Relaxed crystal structures

BaCu2O4 (Pnma), relaxed in r2SCAN:
{"group": "Pbnm", "cell": {"a": 6.573, "b": 12.53, "c": 5.331}, "sites": [["Ba", "4c", 0.1267, 0.1258, 0.25], ["Cu", "4c", 0.6309, 0.1199, 0.25], ["Cu", "4c", 0.6273, 0.1166, 0.75], ["O", "8d", 0.7755, 0.0572, 0.0007], ["O", "8d", 0.4893, 0.1836, -0.0004]]}

BaCu2O4 (Pnma), relaxed in PBEsol:
{"group": "Pbnm", "cell": {"a": 6.515, "b": 12.401, "c": 5.336}, "sites": [["Ba", "4c", 0.1281, 0.126, 0.25], ["Cu", "4c", 0.6324, 0.1195, 0.25], ["Cu", "4c", 0.6288, 0.116, 0.75], ["O", "8d", 0.7793, 0.0566, 0.0008], ["O", "8d", 0.4894, 0.1837, -0.0004]]}

BaAu2O4 (Pnma), relaxed in r2SCAN:
{"group": "Pbnm", "cell": {"a": 6.7, "b": 12.603, "c": 5.934}, "sites": [["Ba", "4c", 0.1178, 0.1221, 0.25], ["Au", "4c", 0.624, 0.1204, 0.25], ["Au", "4c", 0.6205, 0.1172, 0.75], ["O", "8d", 0.783, 0.0538, 0.0004], ["O", "8d", 0.4684, 0.1876, -0.0001]]}
